Relaxed surfaces of TaS2 (R3m)

Miller indices refer to the conventional cell with roughly a = 3.4 Å, c = 37.4 Å. A slab's termination, or an adsorbate's site, needn't be the most stable one. Unless it was free, the lattice is the bulk crystal's, which may come from another functional.

A (0001) slab with H added as an adsorbate (1 H, 16 S and 8 Ta atoms), relaxed in RPBE with the first 12 atoms held:
25
Lattice="6.6882 0 0 -3.3441 5.7921 0 0 0 24.0227" pbc="T T F"
S 0 0 6.169
S 3.344 0 6.169
S -1.672 2.896 6.169
S 1.672 2.896 6.169
Ta 1.672 0.965 7.732
Ta 5.016 0.965 7.732
Ta 0 3.861 7.732
Ta 3.344 3.861 7.732
S 0 1.931 9.291
S 3.344 1.931 9.291
S -1.672 4.827 9.291
S 1.672 4.827 9.291
S 3.09 0.147 14.025
S 6.403 0.146 14.025
S 1.403 3.07 14.025
S 4.747 3.052 14.203
Ta -0.157 2.021 15.623
Ta 2.962 2.021 15.623
Ta 1.402 4.983 15.614
Ta -1.941 5.112 15.623
S 4.747 3.052 17.065
S 3.091 0.146 17.228
S 6.402 0.146 17.228
S 1.402 3.071 17.228
H 4.748 3.051 18.426

A (0001) slab with H added as an adsorbate (1 H, 16 S and 8 Ta atoms), relaxed in RPBE with the first 12 atoms held:
25
Lattice="6.6882 0 0 -3.3441 5.7921 0 0 0 24.0227" pbc="T T F"
S 0 0 6.17
S 3.344 0 6.17
S -1.672 2.896 6.17
S 1.672 2.896 6.17
Ta 0 1.931 7.739
Ta 3.344 1.931 7.739
Ta -1.672 4.827 7.739
Ta 1.672 4.827 7.739
S 0 0 9.316
S 3.344 0 9.316
S -1.672 2.896 9.316
S 1.672 2.896 9.316
S -1.672 4.827 13.894
S 0.016 1.94 14.217
S 3.328 1.94 14.217
S 1.672 4.808 14.217
Ta 1.672 0.729 15.68
Ta 5.016 0.965 15.668
Ta -0.205 3.98 15.68
Ta 3.549 3.98 15.68
S 1.672 2.896 17.003
S 3.363 0.011 17.313
S 6.67 0.011 17.313
S 5.016 2.875 17.313
H 1.672 2.896 18.359

A (0001) slab (16 S and 8 Ta atoms), relaxed in RPBE with the first 12 atoms held:
24
Lattice="6.6882 0 0 -3.3441 5.7921 0 0 0 24.0227" pbc="T T F"
S 0 0 6.169
S 3.344 0 6.169
S -1.672 2.896 6.169
S 1.672 2.896 6.169
Ta 1.672 0.965 7.732
Ta 5.016 0.965 7.732
Ta 0 3.861 7.732
Ta 3.344 3.861 7.732
S 0 1.931 9.291
S 3.344 1.931 9.291
S -1.672 4.827 9.291
S 1.672 4.827 9.291
S 3.142 0.117 14.003
S 6.481 0.117 14.003
S 1.467 3.017 14.003
S 4.811 3.014 14.016
Ta -0.193 2.042 15.58
Ta 3.128 2.042 15.58
Ta 1.467 4.945 15.578
Ta -1.877 4.958 15.58
S 4.811 3.014 17.14
S 3.142 0.117 17.153
S 6.48 0.117 17.153
S 1.467 3.018 17.153

A (0001) slab with N added as an adsorbate (1 N, 16 S and 8 Ta atoms), relaxed in RPBE with the first 12 atoms held:
25
Lattice="6.6882 0 0 -3.3441 5.7921 0 0 0 24.0227" pbc="T T F"
S 0 0 6.169
S 3.344 0 6.169
S -1.672 2.896 6.169
S 1.672 2.896 6.169
Ta 1.672 0.965 7.732
Ta 5.016 0.965 7.732
Ta 0 3.861 7.732
Ta 3.344 3.861 7.732
S 0 1.931 9.291
S 3.344 1.931 9.291
S -1.672 4.827 9.291
S 1.672 4.827 9.291
S 1.545 2.823 13.79
S 4.94 2.834 13.843
S -0.067 5.753 13.814
S 3.252 5.757 13.843
Ta -0.039 1.908 15.426
Ta 3.203 1.905 15.386
Ta 1.58 4.717 15.386
Ta -1.746 4.784 15.368
S 3.408 0.037 16.952
S 1.567 2.835 17.015
S 4.821 2.853 17.077
S 3.209 5.645 17.077
N -1.961 4.66 17.488

A (0001) slab with N added as an adsorbate (1 N, 16 S and 8 Ta atoms), relaxed in RPBE with the first 12 atoms held:
25
Lattice="6.6882 0 0 -3.3441 5.7921 0 0 0 24.0227" pbc="T T F"
S 0 0 6.169
S 3.344 0 6.169
S -1.672 2.896 6.169
S 1.672 2.896 6.169
Ta 1.672 0.965 7.732
Ta 5.016 0.965 7.732
Ta 0 3.861 7.732
Ta 3.344 3.861 7.732
S 0 1.931 9.291
S 3.344 1.931 9.291
S -1.672 4.827 9.291
S 1.672 4.827 9.291
S 3.344 0 13.998
S 1.697 2.91 14.026
S 4.992 2.91 14.026
S 3.344 5.764 14.026
Ta 0 1.931 15.528
Ta 3.344 1.875 15.609
Ta -1.624 4.855 15.609
Ta 1.624 4.855 15.609
S 3.344 0 17.218
S 1.713 2.92 17.228
S 4.975 2.92 17.228
S 3.344 5.744 17.228
N 0 1.931 17.634

A (0001) slab with N added as an adsorbate (1 N, 16 S and 8 Ta atoms), relaxed in RPBE with the first 12 atoms held:
25
Lattice="6.6882 0 0 -3.3441 5.7921 0 0 0 24.0227" pbc="T T F"
S 0 0 6.169
S 3.344 0 6.169
S -1.672 2.896 6.169
S 1.672 2.896 6.169
Ta 1.672 0.965 7.732
Ta 5.016 0.965 7.732
Ta 0 3.861 7.732
Ta 3.344 3.861 7.732
S 0 1.931 9.291
S 3.344 1.931 9.291
S -1.672 4.827 9.291
S 1.672 4.827 9.291
S 3.318 0.03 14.664
S 1.657 2.905 14.664
S 4.977 2.904 14.664
S 6.662 0.015 14.85
Ta 3.317 1.946 16.266
Ta -0.027 2.057 16.273
Ta -1.601 4.786 16.274
Ta 1.549 4.786 16.273
S 6.663 0.015 17.776
S 3.318 0.034 17.865
S 1.661 2.903 17.865
S 4.974 2.902 17.865
N 6.662 0.015 19.312

A (0001) slab with N added as an adsorbate (1 N, 16 S and 8 Ta atoms), relaxed in RPBE with the first 12 atoms held:
25
Lattice="6.6882 0 0 -3.3441 5.7921 0 0 0 24.0227" pbc="T T F"
S 0 0 6.17
S 3.344 0 6.17
S -1.672 2.896 6.17
S 1.672 2.896 6.17
Ta 0 1.931 7.739
Ta 3.344 1.931 7.739
Ta -1.672 4.827 7.739
Ta 1.672 4.827 7.739
S 0 0 9.316
S 3.344 0 9.316
S -1.672 2.896 9.316
S 1.672 2.896 9.316
S 0 1.931 13.513
S 3.344 1.925 14.754
S -1.667 4.83 14.754
S 1.667 4.83 14.754
N 0 1.931 15.205
Ta 1.612 1 16.277
Ta 5.076 1 16.277
Ta 0 3.792 16.277
Ta 3.344 3.861 16.298
S 3.344 0 17.791
S 1.676 2.899 17.873
S 5.012 2.899 17.873
S 3.344 5.787 17.873

A (0001) slab with O added as an adsorbate (1 O, 12 S and 6 Ta atoms), relaxed in RPBE with the first 9 atoms held:
19
Lattice="0 5.7921 0 -5.0161 2.8961 0 0 0 24.0227" pbc="T T F"
S 0 0 6.169
S -1.672 2.896 6.169
S -3.344 5.792 6.169
Ta -1.672 0.965 7.732
Ta -3.344 3.861 7.732
Ta 0 3.861 7.732
S -3.344 1.931 9.291
S 0 1.931 9.291
S -1.672 4.827 9.291
S -1.672 2.892 14.711
S -3.344 5.788 14.711
S 0 5.787 14.856
Ta 0 2.001 16.314
Ta -1.737 4.785 16.314
Ta -3.279 7.681 16.314
S 0 5.787 17.802
S -1.672 2.891 17.91
S -3.344 5.787 17.91
O 0 5.787 19.302

A (0001) slab with O added as an adsorbate (1 O, 12 S and 6 Ta atoms), relaxed in RPBE with the first 9 atoms held:
19
Lattice="0 5.7921 0 -5.0161 2.8961 0 0 0 24.0227" pbc="T T F"
S 0 0 6.17
S -1.672 2.896 6.17
S -3.344 5.792 6.17
Ta -3.344 1.931 7.739
Ta 0 1.931 7.739
Ta -1.672 4.827 7.739
S 0 0 9.316
S -1.672 2.896 9.316
S -3.344 5.792 9.316
S -3.314 1.914 14.131
S -0.006 1.976 14.132
S -1.714 4.809 14.132
Ta -1.589 0.917 15.697
Ta -3.44 3.813 15.697
Ta -0.006 3.969 15.697
S -1.678 2.9 17.211
S -3.35 5.796 17.211
S -0.006 0.004 17.316
O -0.006 0.003 18.814

A (0001) slab with O added as an adsorbate (1 O, 12 S and 6 Ta atoms), relaxed in RPBE with the first 9 atoms held:
19
Lattice="0 5.7921 0 -5.0161 2.8961 0 0 0 24.0227" pbc="T T F"
S 0 0 6.169
S -1.672 2.896 6.169
S -3.344 5.792 6.169
Ta -1.672 0.965 7.732
Ta -3.344 3.861 7.732
Ta 0 3.861 7.732
S -3.344 1.931 9.291
S 0 1.931 9.291
S -1.672 4.827 9.291
S -4.86 2.806 14.065
S -1.672 3.077 14.065
S -3.501 5.702 14.065
O -1.672 0.965 15.702
Ta -3.377 1.95 15.724
Ta -4.983 4.846 15.724
Ta -1.672 4.789 15.724
S -4.869 2.811 17.381
S -1.672 3.066 17.381
S -3.491 5.707 17.381

A (0001) slab (12 S and 6 Ta atoms), relaxed in RPBE with the first 9 atoms held:
18
Lattice="0 5.7921 0 -5.0161 2.8961 0 0 0 24.0227" pbc="T T F"
S 0 0 6.169
S -1.672 2.896 6.169
S -3.344 5.792 6.169
Ta -1.672 0.965 7.732
Ta -3.344 3.861 7.732
Ta 0 3.861 7.732
S -3.344 1.931 9.291
S 0 1.931 9.291
S -1.672 4.827 9.291
S -1.672 2.882 14.635
S -3.344 5.778 14.635
S 0 5.778 14.632
Ta 0 1.915 16.206
Ta -1.671 4.813 16.206
Ta -3.345 7.71 16.206
S -1.672 2.882 17.777
S -3.344 5.778 17.777
S 0 5.778 17.779

A (0001) slab with CO added as an adsorbate (1 C, 1 O, 12 S and 6 Ta atoms), relaxed in RPBE with the first 9 atoms held:
20
Lattice="0 5.7921 0 -5.0161 2.8961 0 0 0 24.0227" pbc="T T F"
S 0 0 6.17
S -1.672 2.896 6.17
S -3.344 5.792 6.17
Ta -3.344 1.931 7.739
Ta 0 1.931 7.739
Ta -1.672 4.827 7.739
S 0 0 9.316
S -1.672 2.896 9.316
S -3.344 5.792 9.316
S -3.344 1.933 13.947
S 0 1.933 13.946
S -1.672 4.829 13.947
Ta -1.672 0.968 15.504
Ta -3.344 3.864 15.504
Ta 0 3.863 15.504
S 0 0.002 17.064
S -1.672 2.898 17.064
S -3.344 5.794 17.064
O 0 2.292 21.006
C 0 1.223 21.403

A (0001) slab with CO added as an adsorbate (1 C, 1 O, 12 S and 6 Ta atoms), relaxed in RPBE with the first 9 atoms held:
20
Lattice="0 5.7921 0 -5.0161 2.8961 0 0 0 24.0227" pbc="T T F"
S 0 0 6.169
S -1.672 2.896 6.169
S -3.344 5.792 6.169
Ta -1.672 0.965 7.732
Ta -3.344 3.861 7.732
Ta 0 3.861 7.732
S -3.344 1.931 9.291
S 0 1.931 9.291
S -1.672 4.827 9.291
S -4.937 2.936 14.011
S -1.593 2.936 14.011
S -3.266 5.832 14.011
Ta -3.265 1.971 15.584
Ta -4.938 4.867 15.584
Ta -1.593 4.867 15.584
S -4.937 2.936 17.155
S -1.593 2.936 17.155
S -3.265 5.832 17.155
O -1.457 1.235 21.223
C -1.635 6.246 22.033

A (0001) slab with Cl added as an adsorbate (1 Cl, 16 S and 8 Ta atoms), relaxed in RPBE with the first 12 atoms held:
25
Lattice="6.6882 0 0 -3.3441 5.7921 0 0 0 24.0227" pbc="T T F"
S 0 0 6.17
S 3.344 0 6.17
S -1.672 2.896 6.17
S 1.672 2.896 6.17
Ta 0 1.931 7.739
Ta 3.344 1.931 7.739
Ta -1.672 4.827 7.739
Ta 1.672 4.827 7.739
S 0 0 9.316
S 3.344 0 9.316
S -1.672 2.896 9.316
S 1.672 2.896 9.316
S 0.069 1.891 14.414
S 3.392 1.891 14.415
S -1.614 4.805 14.415
S 1.73 4.793 14.483
Ta 1.731 0.931 15.994
Ta 5.075 0.995 16.004
Ta 0.003 3.796 16.004
Ta 3.458 3.796 16.004
S 1.73 2.865 17.543
S -3.288 5.757 17.543
S 0.061 5.757 17.543
S -1.614 2.862 17.569
Cl -1.621 2.866 19.837

A (0001) slab with Cl added as an adsorbate (1 Cl, 16 S and 8 Ta atoms), relaxed in RPBE with the first 12 atoms held:
25
Lattice="6.6882 0 0 -3.3441 5.7921 0 0 0 24.0227" pbc="T T F"
S 0 0 6.169
S 3.344 0 6.169
S -1.672 2.896 6.169
S 1.672 2.896 6.169
Ta 1.672 0.965 7.732
Ta 5.016 0.965 7.732
Ta 0 3.861 7.732
Ta 3.344 3.861 7.732
S 0 1.931 9.291
S 3.344 1.931 9.291
S -1.672 4.827 9.291
S 1.672 4.827 9.291
S 3.507 0.053 13.879
S -1.526 2.919 13.879
S 1.852 2.919 13.879
S 0.163 0.033 14.099
Ta 3.507 1.964 15.477
Ta 0.163 2.111 15.487
Ta -1.381 4.786 15.487
Ta 1.708 4.786 15.487
S 0.163 0.033 16.882
S 3.507 0.053 17.089
S -1.526 2.92 17.089
S 1.852 2.919 17.089
Cl 0.164 0.033 18.951

A (0001) slab with S added as an adsorbate (17 S and 8 Ta atoms), relaxed in RPBE with the first 12 atoms held:
25
Lattice="6.6882 0 0 -3.3441 5.7921 0 0 0 24.0227" pbc="T T F"
S 0 0 6.17
S 3.344 0 6.17
S -1.672 2.896 6.17
S 1.672 2.896 6.17
Ta 0 1.931 7.739
Ta 3.344 1.931 7.739
Ta -1.672 4.827 7.739
Ta 1.672 4.827 7.739
S 0 0 9.316
S 3.344 0 9.316
S -1.672 2.896 9.316
S 1.672 2.896 9.316
S 0 1.946 14.031
S -1.658 4.819 14.031
S 1.658 4.819 14.031
S 3.344 1.931 14.126
Ta 1.597 0.922 15.617
Ta 5.091 0.922 15.617
Ta 0 3.861 15.613
Ta 3.344 3.948 15.617
S 3.344 0.003 17.143
S 1.675 2.895 17.143
S 5.014 2.895 17.143
S 0 0 17.28
S 0 0 19.252

A (0001) slab with S added as an adsorbate (17 S and 8 Ta atoms), relaxed in RPBE with the first 12 atoms held:
25
Lattice="6.6882 0 0 -3.3441 5.7921 0 0 0 24.0227" pbc="T T F"
S 0 0 6.169
S 3.344 0 6.169
S -1.672 2.896 6.169
S 1.672 2.896 6.169
Ta 1.672 0.965 7.732
Ta 5.016 0.965 7.732
Ta 0 3.861 7.732
Ta 3.344 3.861 7.732
S 0 1.931 9.291
S 3.344 1.931 9.291
S -1.672 4.827 9.291
S 1.672 4.827 9.291
S 1.689 2.812 13.974
S 4.999 2.812 13.974
S 0 5.736 13.974
S 3.344 5.717 14.159
Ta 3.344 1.856 15.575
Ta 0 1.974 15.575
Ta -1.57 4.693 15.576
Ta 1.57 4.693 15.576
S 3.344 5.718 17.063
S 1.687 2.813 17.171
S 5.002 2.813 17.171
S 0 5.734 17.172
S 3.344 5.719 19.036
